Relaxed structures from a DFT study of these cases:
- tricarbonyl(trimethylenemethane)ruthenium adsorbed on a full inhibitor layer of 1,3-dimethylimidazol-2-ylidene (bound by IMe → C5H7N2* + ½ H2; 3.4 per nm²) on bare Cu(111)
- the reaction Ru(tmm)(CO)3 → Ru(tmm)(CO)2* + CO* (Ru(tmm)(CO)3 = tricarbonyl(trimethylenemethane)ruthenium) at a full inhibitor layer of 1,3-dimethylimidazol-2-ylidene (bound by IMe → C5H7N2* + ½ H2; 3.4 per nm²) on bare Cu(111)
- the reaction [C5H7N2]* + Ru(tmm)(CO)3 → [C5H7N2]Ru(tmm)(CO)2* + CO (Ru(tmm)(CO)3 = tricarbonyl(trimethylenemethane)ruthenium) at a full inhibitor layer of 1,3-dimethylimidazol-2-ylidene (bound by IMe → C5H7N2* + ½ H2; 3.4 per nm²) on bare Cu(111)
- tricarbonyl(trimethylenemethane)ruthenium adsorbed on a full inhibitor layer of 1,3-dimethylimidazol-2-ylidene (bound by IMe → C5H7N2* + ½ H2; 3.4 per nm²), less one molecule per cell, on bare Cu(111)
- the reaction Ru(tmm)(CO)3 → Ru(tmm)(CO)2* + CO* (Ru(tmm)(CO)3 = tricarbonyl(trimethylenemethane)ruthenium) at a full inhibitor layer of 1,3-dimethylimidazol-2-ylidene (bound by IMe → C5H7N2* + ½ H2; 3.4 per nm²), less one molecule per cell, on bare Cu(111)
- the reaction [C5H7N2]* + Ru(tmm)(CO)3 → [C5H7N2]Ru(tmm)(CO)2* + CO (Ru(tmm)(CO)3 = tricarbonyl(trimethylenemethane)ruthenium) at a full inhibitor layer of 1,3-dimethylimidazol-2-ylidene (bound by IMe → C5H7N2* + ½ H2; 3.4 per nm²), less one molecule per cell, on bare Cu(111)

They can include metastable forms and reference structures, such as a clean host or a free molecule. Learned potentials proposed many of the starting structures, and made any amorphous part.

A slab (C32Cu108H41N10O3Ru), relaxed in r2SCAN+rVV10 with the first 54 atoms held:
195
Lattice="13.0813 0 0 -6.5407 11.3288 0 0 0 30" pbc="T T F"
Cu 2.907 0 6
Cu 7.267 0 6
Cu 11.628 0 6
Cu 0.727 1.259 6
Cu 5.087 1.259 6
Cu 9.448 1.259 6
Cu -1.454 2.518 6
Cu 2.907 2.518 6
Cu 7.267 2.518 6
Cu 0.727 3.776 6
Cu 5.087 3.776 6
Cu 9.448 3.776 6
Cu -1.454 5.035 6
Cu 2.907 5.035 6
Cu 7.267 5.035 6
Cu -3.634 6.294 6
Cu 0.727 6.294 6
Cu 5.087 6.294 6
Cu -1.454 7.553 6
Cu 2.907 7.553 6
Cu 7.267 7.553 6
Cu -3.634 8.811 6
Cu 0.727 8.811 6
Cu 5.087 8.811 6
Cu -5.814 10.07 6
Cu -1.453 10.07 6
Cu 2.907 10.07 6
Cu 1.454 0 8.056
Cu 5.814 0 8.056
Cu 10.174 0 8.056
Cu -0.727 1.259 8.056
Cu 3.634 1.259 8.056
Cu 7.994 1.259 8.056
Cu 1.454 2.518 8.056
Cu 5.814 2.518 8.056
Cu 10.174 2.518 8.056
Cu -0.727 3.776 8.056
Cu 3.634 3.776 8.056
Cu 7.994 3.776 8.056
Cu -2.907 5.035 8.056
Cu 1.454 5.035 8.056
Cu 5.814 5.035 8.056
Cu -0.727 6.294 8.056
Cu 3.634 6.294 8.056
Cu 7.994 6.294 8.056
Cu -2.907 7.553 8.056
Cu 1.454 7.553 8.056
Cu 5.814 7.553 8.056
Cu -5.087 8.811 8.056
Cu -0.727 8.811 8.056
Cu 3.634 8.811 8.056
Cu -2.907 10.07 8.056
Cu 1.454 10.07 8.056
Cu 5.814 10.07 8.056
Cu 13.07 0.004 10.093
Cu 2.137 1.238 10.09
Cu 6.552 1.242 10.078
Cu 10.883 1.24 10.081
Cu 4.364 2.523 10.102
Cu 8.714 2.49 10.095
Cu 2.145 3.762 10.107
Cu 10.886 3.755 10.073
Cu 0 5.003 10.087
Cu 4.364 4.99 10.132
Cu -2.204 6.272 10.092
Cu 2.172 6.279 10.067
Cu 6.536 6.274 10.086
Cu 4.35 7.524 10.08
Cu 0.011 7.565 10.099
Cu -2.181 8.793 10.08
Cu 6.525 8.787 10.052
Cu -4.363 10.041 10.069
Cu 0.018 10.059 10.14
Cu 4.321 10.052 10.094
Cu -2.179 11.308 10.059
Cu 0.006 2.494 10.159
Cu 6.518 3.788 10.153
Cu 8.691 5.07 10.168
Cu -4.327 7.544 10.157
Cu 2.159 8.832 10.203
Cu 2.182 11.316 10.218
Cu 2.892 0.007 12.049
Cu 7.24 10.011 12.03
Cu 5.056 1.217 12.052
Cu 2.848 2.473 12.063
Cu 7.258 2.535 12.077
Cu 11.601 2.51 12.092
Cu 9.426 3.802 12.073
Cu -1.459 5.001 12.069
Cu 2.885 5.013 12.108
Cu 0.739 6.261 12.063
Cu 5.074 6.265 12.119
Cu -1.434 7.505 12.059
Cu 2.914 7.478 12.096
Cu 7.274 7.565 12.07
Cu 5.096 8.754 12.075
Cu -1.476 10.043 12.079
Cu 5.079 11.284 12.064
Cu 7.23 0.039 12.22
Cu 9.486 1.306 12.225
Cu -3.62 8.887 12.214
Cu 0.695 1.147 12.314
Cu 4.985 3.677 12.349
Cu 0.696 3.754 12.284
Cu 7.234 5.076 12.268
Cu 0.697 8.76 12.338
Cu -3.58 6.327 12.365
Cu 2.971 10.003 12.362
C 10.004 1.462 14.147
C -3.085 9.245 14.124
C 6.822 0.212 14.158
H 3.55 1.505 14.248
C 6.644 5.559 14.153
H 5.888 6.358 14.235
C 0.37 9.04 14.25
H 7.343 9.839 14.211
C 0.518 1.199 14.257
C 5.223 3.549 14.291
C 0.639 3.699 14.276
C -3.257 6.747 14.265
H -2.082 9.649 14.308
C 3.354 10.286 14.273
H 5.842 0.652 14.355
H 10.947 1.964 14.394
H 2.969 7.645 14.355
H 1.061 6.385 14.531
H 7.553 0.865 14.641
H 9.203 2.055 14.6
H 1.587 4.118 14.624
H 10.692 4.096 14.633
H -3.772 9.944 14.605
H 8.93 4.138 14.678
H -0.164 4.324 14.673
H 7.514 5.92 14.702
H -0.7 6.406 14.662
N 10.023 0.184 14.849
N -3.159 7.976 14.849
N 0.487 2.391 14.908
N 6.106 4.408 14.865
N 0.298 10.257 14.856
H 5.764 9.891 14.989
C 6.81 10.169 15.107
C 9.834 4.447 15.21
C 0.225 6.722 15.15
N 0.405 0.273 15.264
C 3.814 1.722 15.289
N 4.868 2.712 15.316
N -3.21 5.885 15.326
H 4.438 7.597 15.344
C 3.417 7.987 15.292
N 0.254 8.157 15.286
N 3.411 9.428 15.339
H 4.153 0.798 15.766
H 2.928 2.097 15.807
H 7.234 9.668 15.979
O 3.218 5.082 16.058
H 0.293 6.274 16.141
H 2.837 7.612 16.135
C 10.14 0.093 16.218
H 9.852 4.008 16.208
C 6.333 4.097 16.184
C -3.08 7.876 16.219
C 0.158 10.133 16.218
C 0.35 2.22 16.268
C 0.296 0.885 16.494
C 5.556 3.019 16.469
C -3.112 6.556 16.525
C 0.131 8.806 16.495
C 3.559 10.106 16.53
H 10.242 0.969 16.834
H 7.015 4.664 16.795
H -2.976 8.746 16.844
H 0.321 3.056 16.945
H 0.115 10.995 16.861
C 2.848 5.119 17.137
H 0.169 0.32 17.402
H 5.449 2.435 17.368
H 0.031 8.27 17.424
H -3.057 6.04 17.469
H 3.599 9.595 17.477
H 3.13 2.452 18.566
O -0.746 5.114 18.582
C 0.396 5.148 18.701
Ru 2.283 5.146 18.973
H 4.921 4.086 19.084
C 2.491 7.022 19.248
C 2.517 2.938 19.316
O 2.638 8.143 19.442
H 1.593 2.436 19.572
C 4.265 4.526 19.824
C 3.139 3.78 20.29
H 4.706 5.267 20.478
C 2.235 4.509 21.126
H 1.306 4.039 21.424
H 2.637 5.247 21.808

A slab (C32Cu108H41N10O3Ru), relaxed in r2SCAN+rVV10 with the first 54 atoms held:
195
Lattice="13.0813 0 0 -6.5407 11.3288 0 0 0 30" pbc="T T F"
Cu 2.907 0 6
Cu 7.267 0 6
Cu 11.628 0 6
Cu 0.727 1.259 6
Cu 5.087 1.259 6
Cu 9.448 1.259 6
Cu -1.454 2.518 6
Cu 2.907 2.518 6
Cu 7.267 2.518 6
Cu 0.727 3.776 6
Cu 5.087 3.776 6
Cu 9.448 3.776 6
Cu -1.454 5.035 6
Cu 2.907 5.035 6
Cu 7.267 5.035 6
Cu -3.634 6.294 6
Cu 0.727 6.294 6
Cu 5.087 6.294 6
Cu -1.454 7.553 6
Cu 2.907 7.553 6
Cu 7.267 7.553 6
Cu -3.634 8.811 6
Cu 0.727 8.811 6
Cu 5.087 8.811 6
Cu -5.814 10.07 6
Cu -1.453 10.07 6
Cu 2.907 10.07 6
Cu 1.454 0 8.056
Cu 5.814 0 8.056
Cu 10.174 0 8.056
Cu -0.727 1.259 8.056
Cu 3.634 1.259 8.056
Cu 7.994 1.259 8.056
Cu 1.454 2.518 8.056
Cu 5.814 2.518 8.056
Cu 10.174 2.518 8.056
Cu -0.727 3.776 8.056
Cu 3.634 3.776 8.056
Cu 7.994 3.776 8.056
Cu -2.907 5.035 8.056
Cu 1.454 5.035 8.056
Cu 5.814 5.035 8.056
Cu -0.727 6.294 8.056
Cu 3.634 6.294 8.056
Cu 7.994 6.294 8.056
Cu -2.907 7.553 8.056
Cu 1.454 7.553 8.056
Cu 5.814 7.553 8.056
Cu -5.087 8.811 8.056
Cu -0.727 8.811 8.056
Cu 3.634 8.811 8.056
Cu -2.907 10.07 8.056
Cu 1.454 10.07 8.056
Cu 5.814 10.07 8.056
Cu 6.526 8.794 10.049
Cu 13.071 0.01 10.093
Cu 2.136 1.238 10.097
Cu 6.548 1.24 10.076
Cu 10.883 1.241 10.085
Cu 4.363 2.526 10.11
Cu 8.721 2.482 10.095
Cu 2.152 3.765 10.108
Cu 6.505 3.768 10.124
Cu 10.891 3.754 10.073
Cu 0.003 5.005 10.087
Cu 8.706 5.06 10.134
Cu -2.204 6.272 10.095
Cu 2.175 6.276 10.07
Cu 6.533 6.282 10.077
Cu 4.36 7.512 10.106
Cu 0.01 7.566 10.098
Cu -2.188 8.797 10.081
Cu -4.36 10.041 10.073
Cu 0.018 10.058 10.135
Cu 4.317 10.051 10.09
Cu -2.181 11.311 10.063
Cu 0.012 2.499 10.159
Cu 4.378 5.017 10.162
Cu -4.329 7.54 10.154
Cu 2.152 8.828 10.196
Cu 2.179 11.318 10.218
Cu -1.464 7.505 12.047
Cu 7.245 10.026 12.03
Cu 2.893 0.003 12.061
Cu 5.058 1.209 12.07
Cu 2.857 2.472 12.066
Cu 7.259 2.54 12.073
Cu 11.603 2.521 12.088
Cu 9.428 3.795 12.074
Cu -1.465 5.008 12.072
Cu 2.895 5.018 12.109
Cu 7.237 5.029 12.124
Cu 0.737 6.273 12.066
Cu 2.909 7.477 12.086
Cu 7.275 7.579 12.057
Cu 5.093 8.786 12.067
Cu -1.483 10.043 12.074
Cu 5.076 11.295 12.064
Cu 7.227 0.049 12.209
Cu -3.627 8.873 12.229
Cu 0.694 1.164 12.328
Cu 9.493 1.298 12.251
Cu 0.708 3.772 12.285
Cu 5.15 6.297 12.26
Cu 2.946 9.995 12.324
Cu 5.005 3.668 12.351
Cu -3.619 6.295 12.374
Cu 0.659 8.773 12.353
C 6.729 0.29 14.124
H 7.161 5.679 14.124
C 6.104 5.987 14.071
C 9.929 1.376 14.203
C -3.297 9.143 14.183
C 0.144 9.111 14.231
H 7.104 9.907 14.207
C 3.213 10.206 14.247
H 5.788 0.819 14.31
C 0.425 1.252 14.264
H 3.371 1.679 14.296
C 0.588 3.757 14.276
C 4.823 3.888 14.292
H -0.813 6.547 14.275
C -3.555 6.654 14.307
H 10 4.033 14.416
H 2.426 7.594 14.363
H -2.289 9.493 14.418
H 10.874 1.849 14.49
H 7.506 0.878 14.615
H 9.13 1.981 14.639
H -0.23 4.394 14.623
H 6.082 6.942 14.607
H -3.976 9.878 14.619
H 1.526 4.163 14.68
N 5.351 5.012 14.848
H 4.131 7.491 14.792
N 0.087 10.338 14.824
N 9.881 0.078 14.872
N 0.37 2.453 14.899
N -3.487 7.881 14.897
H 0.774 6.359 15.029
H 8.349 4.026 15.061
C 3.164 7.867 15.124
H 5.588 9.94 15.108
C 6.636 10.234 15.139
C -0.212 6.811 15.151
N 0.22 0.341 15.272
C 3.619 1.934 15.331
C 9.375 4.353 15.255
N -0.117 8.247 15.262
N 3.194 9.303 15.276
N 4.29 3.216 15.36
N 9.456 5.79 15.365
H 4.263 1.15 15.739
H 2.701 1.987 15.918
H 7.134 9.747 15.981
H -0.691 6.423 16.052
H 2.897 7.41 16.078
C 0.124 2.3 16.244
H 9.739 3.901 16.178
C 5.159 5.045 16.209
C -0.181 10.236 16.169
C 3.38 11.26 16.241
C -3.54 7.781 16.27
C -0.31 8.917 16.45
C 0.029 0.97 16.483
C 4.481 3.914 16.533
C 3.294 9.932 16.498
C -3.635 6.461 16.569
H 5.515 5.858 16.818
H -0.249 11.106 16.8
H 10.004 0.78 16.899
H 0.029 3.146 16.9
H -3.477 8.648 16.905
H 1.23 5.022 17.115
H -0.174 0.419 17.385
H -0.55 8.404 17.364
H 3.279 9.385 17.426
H 4.111 3.555 17.479
H 9.368 5.944 17.511
H 1.373 6.75 17.718
C 1.339 5.693 17.959
O 10.905 3.516 18.484
H 1.664 3.144 18.678
C -1.338 4.164 18.925
C 2.016 5.237 19.131
C 1.788 3.869 19.474
Ru 0.018 5.239 19.735
C -1.002 6.852 19.714
O -1.605 7.828 19.697
H 2.068 7.214 20.021
C 2.014 6.152 20.227
H 2.186 3.491 20.408
H 2.413 5.83 21.181
C -0.4 4.726 21.527
O -0.609 4.415 22.608

A slab (C32Cu108H41N10O3Ru), relaxed in r2SCAN+rVV10 with the first 54 atoms held:
195
Lattice="13.0813 0 0 -6.5407 11.3288 0 0 0 30" pbc="T T F"
Cu 2.907 0 6
Cu 7.267 0 6
Cu 11.628 0 6
Cu 0.727 1.259 6
Cu 5.087 1.259 6
Cu 9.448 1.259 6
Cu -1.454 2.518 6
Cu 2.907 2.518 6
Cu 7.267 2.518 6
Cu 0.727 3.776 6
Cu 5.087 3.776 6
Cu 9.448 3.776 6
Cu -1.454 5.035 6
Cu 2.907 5.035 6
Cu 7.267 5.035 6
Cu -3.634 6.294 6
Cu 0.727 6.294 6
Cu 5.087 6.294 6
Cu -1.454 7.553 6
Cu 2.907 7.553 6
Cu 7.267 7.553 6
Cu -3.634 8.811 6
Cu 0.727 8.811 6
Cu 5.087 8.811 6
Cu -5.814 10.07 6
Cu -1.453 10.07 6
Cu 2.907 10.07 6
Cu 1.454 0 8.056
Cu 5.814 0 8.056
Cu 10.174 0 8.056
Cu -0.727 1.259 8.056
Cu 3.634 1.259 8.056
Cu 7.994 1.259 8.056
Cu 1.454 2.518 8.056
Cu 5.814 2.518 8.056
Cu 10.174 2.518 8.056
Cu -0.727 3.776 8.056
Cu 3.634 3.776 8.056
Cu 7.994 3.776 8.056
Cu -2.907 5.035 8.056
Cu 1.454 5.035 8.056
Cu 5.814 5.035 8.056
Cu -0.727 6.294 8.056
Cu 3.634 6.294 8.056
Cu 7.994 6.294 8.056
Cu -2.907 7.553 8.056
Cu 1.454 7.553 8.056
Cu 5.814 7.553 8.056
Cu -5.087 8.811 8.056
Cu -0.727 8.811 8.056
Cu 3.634 8.811 8.056
Cu -2.907 10.07 8.056
Cu 1.454 10.07 8.056
Cu 5.814 10.07 8.056
Cu 13.068 0.001 10.094
Cu 2.131 1.24 10.096
Cu 6.549 1.248 10.075
Cu 10.885 1.239 10.085
Cu 0.007 2.493 10.144
Cu 4.358 2.519 10.103
Cu 8.714 2.492 10.089
Cu 2.147 3.778 10.144
Cu 6.524 3.782 10.136
Cu 10.892 3.755 10.069
Cu 0.002 5.006 10.082
Cu -2.2 6.273 10.098
Cu 2.183 6.273 10.08
Cu 6.541 6.276 10.076
Cu 4.352 7.517 10.091
Cu 0.01 7.572 10.094
Cu -2.183 8.794 10.078
Cu 6.525 8.788 10.055
Cu -4.366 10.038 10.068
Cu 0.016 10.059 10.133
Cu 4.32 10.052 10.099
Cu -2.185 11.309 10.059
Cu 4.362 4.989 10.155
Cu 8.695 5.069 10.158
Cu -4.326 7.54 10.155
Cu 2.155 8.835 10.204
Cu 2.181 11.317 10.208
Cu 2.883 -0.001 12.049
Cu 0.722 6.276 12.045
Cu 7.244 10.015 12.035
Cu 5.058 1.186 12.057
Cu 2.845 2.459 12.076
Cu 7.275 2.526 12.077
Cu 11.598 2.509 12.084
Cu 9.429 3.802 12.061
Cu -1.465 5.011 12.069
Cu 5.119 6.285 12.127
Cu -1.439 7.513 12.062
Cu 2.922 7.514 12.098
Cu 7.285 7.57 12.068
Cu 5.101 8.767 12.08
Cu -1.475 10.034 12.073
Cu 5.081 11.286 12.079
Cu 7.235 0.031 12.198
Cu 9.486 1.311 12.219
Cu 2.896 5.021 12.173
Cu 7.243 5.068 12.235
Cu -3.618 8.877 12.209
Cu 0.681 1.152 12.323
Cu 5.047 3.618 12.311
Cu 0.658 3.75 12.281
Cu -3.573 6.32 12.382
Cu 0.696 8.768 12.355
Cu 2.969 10.026 12.36
C 3.064 5.127 13.97
C 6.74 0.24 14.109
C 6.627 5.549 14.101
C -3.143 9.219 14.129
H 3.633 1.41 14.233
C 9.901 1.5 14.16
C 5.324 3.461 14.248
C 0.18 3.719 14.231
H 5.87 6.346 14.213
H 0.251 6.468 14.213
H 7.251 9.876 14.215
H 5.769 0.702 14.294
C 0.363 1.218 14.256
H 9.929 4.142 14.291
C -3.304 6.722 14.302
C 0.289 9.066 14.261
H -2.139 9.607 14.331
C 3.291 10.327 14.275
H 10.821 2.025 14.435
H -0.807 4.137 14.459
H 2.672 7.701 14.456
H 7.472 0.888 14.597
H 9.071 2.079 14.577
H 7.502 5.924 14.629
H -3.828 9.937 14.584
H 0.904 4.352 14.743
N 6.111 4.4 14.831
N 0.175 10.299 14.827
N 9.922 0.222 14.861
N 0.243 2.415 14.887
N -3.261 7.962 14.867
H 4.362 7.673 14.983
O 3.131 5.183 15.123
H 5.744 9.87 15.134
C 3.359 8.023 15.241
C 6.784 10.194 15.151
N 0.323 0.305 15.278
C 3.774 1.758 15.262
N 4.85 2.727 15.3
C 9.709 4.441 15.32
C 0.115 6.772 15.255
N 0.073 8.213 15.307
N 3.327 9.461 15.334
N -3.313 5.881 15.382
H 2.847 2.221 15.608
H 8.716 4.076 15.588
H -0.825 6.357 15.62
H 4.011 0.908 15.905
H 0.942 6.388 15.856
H 10.452 4.007 15.992
H 7.303 9.726 15.989
C 9.993 0.122 16.233
C 6.143 4.256 16.198
H 3.062 7.591 16.197
C -3.278 7.891 16.242
C -0.097 10.215 16.173
C 0.152 2.261 16.253
C 0.2 0.931 16.5
C 5.354 3.193 16.494
C -0.166 8.898 16.479
C 3.423 10.131 16.534
C -3.315 6.577 16.572
H 6.685 4.932 16.837
H -0.211 11.094 16.784
H 10.06 0.993 16.862
H 0.115 3.108 16.919
H -3.236 8.774 16.855
H 0.174 0.379 17.424
H 5.098 2.74 17.436
H -0.377 8.393 17.406
H -3.339 6.082 17.529
H 3.451 9.61 17.476
H -0.174 5.776 17.81
H 1.53 7.658 18.074
C 2.607 3.132 18.565
Ru 2.512 5.003 18.583
O 2.672 1.978 18.652
C 0.266 5.326 18.693
C 4.343 5.263 18.865
C 1.888 7.137 18.955
H -0.289 4.506 19.134
O 5.451 5.454 19.14
C 1.076 6.127 19.554
H 2.568 7.694 19.588
C 1.761 5.37 20.574
H 1.259 4.518 21.015
H 2.465 5.883 21.218

A slab (C32Cu108H41N10O3Ru), relaxed in r2SCAN+rVV10 with the first 54 atoms held:
195
Lattice="13.0813 0 0 -6.5407 11.3288 0 0 0 30" pbc="T T F"
Cu 2.907 0 6
Cu 7.267 0 6
Cu 11.628 0 6
Cu 0.727 1.259 6
Cu 5.087 1.259 6
Cu 9.448 1.259 6
Cu -1.454 2.518 6
Cu 2.907 2.518 6
Cu 7.267 2.518 6
Cu 0.727 3.776 6
Cu 5.087 3.776 6
Cu 9.448 3.776 6
Cu -1.454 5.035 6
Cu 2.907 5.035 6
Cu 7.267 5.035 6
Cu -3.634 6.294 6
Cu 0.727 6.294 6
Cu 5.087 6.294 6
Cu -1.454 7.553 6
Cu 2.907 7.553 6
Cu 7.267 7.553 6
Cu -3.634 8.811 6
Cu 0.727 8.811 6
Cu 5.087 8.811 6
Cu -5.814 10.07 6
Cu -1.453 10.07 6
Cu 2.907 10.07 6
Cu 1.454 0 8.056
Cu 5.814 0 8.056
Cu 10.174 0 8.056
Cu -0.727 1.259 8.056
Cu 3.634 1.259 8.056
Cu 7.994 1.259 8.056
Cu 1.454 2.518 8.056
Cu 5.814 2.518 8.056
Cu 10.174 2.518 8.056
Cu -0.727 3.776 8.056
Cu 3.634 3.776 8.056
Cu 7.994 3.776 8.056
Cu -2.907 5.035 8.056
Cu 1.454 5.035 8.056
Cu 5.814 5.035 8.056
Cu -0.727 6.294 8.056
Cu 3.634 6.294 8.056
Cu 7.994 6.294 8.056
Cu -2.907 7.553 8.056
Cu 1.454 7.553 8.056
Cu 5.814 7.553 8.056
Cu -5.087 8.811 8.056
Cu -0.727 8.811 8.056
Cu 3.634 8.811 8.056
Cu -2.907 10.07 8.056
Cu 1.454 10.07 8.056
Cu 5.814 10.07 8.056
Cu 13.068 -0.001 10.096
Cu 2.134 1.234 10.085
Cu 6.554 1.24 10.075
Cu 10.885 1.238 10.075
Cu 4.369 2.522 10.102
Cu 8.711 2.502 10.075
Cu 2.144 3.759 10.089
Cu 10.891 3.754 10.068
Cu 0.005 5.002 10.079
Cu 4.371 4.991 10.114
Cu -2.197 6.278 10.095
Cu 2.175 6.294 10.065
Cu 6.524 6.273 10.107
Cu 4.34 7.526 10.078
Cu 0.009 7.571 10.102
Cu -2.179 8.791 10.082
Cu 6.524 8.784 10.054
Cu -4.367 10.04 10.063
Cu 0.027 10.053 10.143
Cu 4.319 10.052 10.101
Cu -2.177 11.304 10.058
Cu 0 2.491 10.162
Cu 6.524 3.79 10.151
Cu 8.698 5.079 10.156
Cu -4.329 7.544 10.167
Cu 2.182 11.309 10.21
Cu 2.181 8.814 10.291
Cu 2.888 0.007 12.042
Cu 5.063 1.205 12.046
Cu 7.234 10.013 12.034
Cu 2.86 2.461 12.051
Cu 7.263 2.526 12.063
Cu 11.6 2.501 12.104
Cu 9.43 3.823 12.055
Cu -1.455 4.997 12.056
Cu 2.864 4.96 12.067
Cu 0.717 6.264 12.052
Cu -1.431 7.508 12.082
Cu 7.272 7.559 12.09
Cu 5.091 8.761 12.079
Cu -1.471 10.034 12.081
Cu 5.08 11.284 12.07
Cu 7.234 0.033 12.215
Cu 9.474 1.332 12.168
Cu 5.095 6.267 12.156
Cu 2.929 7.459 12.237
Cu -3.631 8.898 12.193
Cu 0.693 1.149 12.315
Cu 0.698 3.745 12.274
Cu 7.269 5.068 12.271
Cu 5.031 3.652 12.379
Cu -3.552 6.354 12.408
Cu 0.712 8.762 12.366
Cu 2.981 10.059 12.451
C 3.659 6.005 13.489
C 9.979 1.734 14.058
C -3.074 9.368 14.076
C 6.818 0.224 14.15
H 3.546 1.543 14.216
C 6.988 5.32 14.237
H -2.079 9.802 14.245
H 7.368 9.84 14.245
H 5.829 0.642 14.34
C 0.544 1.217 14.259
H 10.909 2.27 14.288
C 5.346 3.456 14.323
C 0.734 3.712 14.264
H -2.474 4.351 14.303
H -0.222 6.431 14.344
C -3.061 6.871 14.282
C 0.393 9.054 14.275
C 3.365 10.576 14.337
H 9.161 2.346 14.455
H 6.375 6.203 14.458
H -3.772 10.063 14.548
H 7.536 0.9 14.624
H 1.704 4.107 14.586
H 2.847 8.019 14.633
H -0.037 4.364 14.675
H 7.943 5.478 14.732
O 3.664 5.796 14.663
N 10.018 0.508 14.837
N -3.102 8.12 14.834
N 0.552 2.412 14.906
N 6.345 4.188 14.89
H 5.76 9.953 14.946
N 0.324 10.279 14.865
H 1.389 6.398 15.093
C 6.807 10.194 15.114
C 0.361 6.745 15.216
H 4.507 8.004 15.235
N 0.44 0.296 15.27
C 3.813 1.709 15.266
N 4.906 2.651 15.331
C 10.329 4.625 15.325
N 0.301 8.183 15.323
N -2.909 6.055 15.374
C 3.495 8.359 15.433
N 3.448 9.795 15.455
H 9.4 4.113 15.577
H 4.114 0.756 15.709
H 2.94 2.09 15.798
H -1.968 4.311 16.017
H 7.167 9.684 16.008
H -0.064 6.307 16.119
C 10.149 0.507 16.207
C 6.574 3.815 16.193
C -3.034 8.071 16.207
C 0.216 10.171 16.232
C 0.448 2.246 16.271
H 3.154 7.968 16.392
C 0.376 0.912 16.5
C 5.647 2.828 16.5
H 2.691 4.122 16.529
C 0.209 8.848 16.525
C -2.916 6.767 16.552
C 3.6 10.541 16.599
H 7.481 4.094 16.698
H 10.252 1.421 16.766
H -3.04 8.965 16.805
H 0.176 11.038 16.868
H 0.471 3.081 16.951
H 2.691 5.842 17.148
H 5.719 2.027 17.217
C 2.95 4.807 17.326
O 6.06 7.305 17.342
H 0.267 0.352 17.413
H -2.837 6.288 17.514
H 0.136 8.325 17.464
C 5.712 6.227 17.554
H 3.68 10.084 17.571
H 3.265 2.251 18.129
Ru 5.051 4.538 18.078
C 3.07 4.341 18.666
C 3.549 3.012 18.848
C 6.457 4.145 19.266
H 3.409 6.347 19.438
C 3.657 5.299 19.565
H 3.756 2.667 19.853
O 7.266 3.942 20.063
H 3.879 4.992 20.58
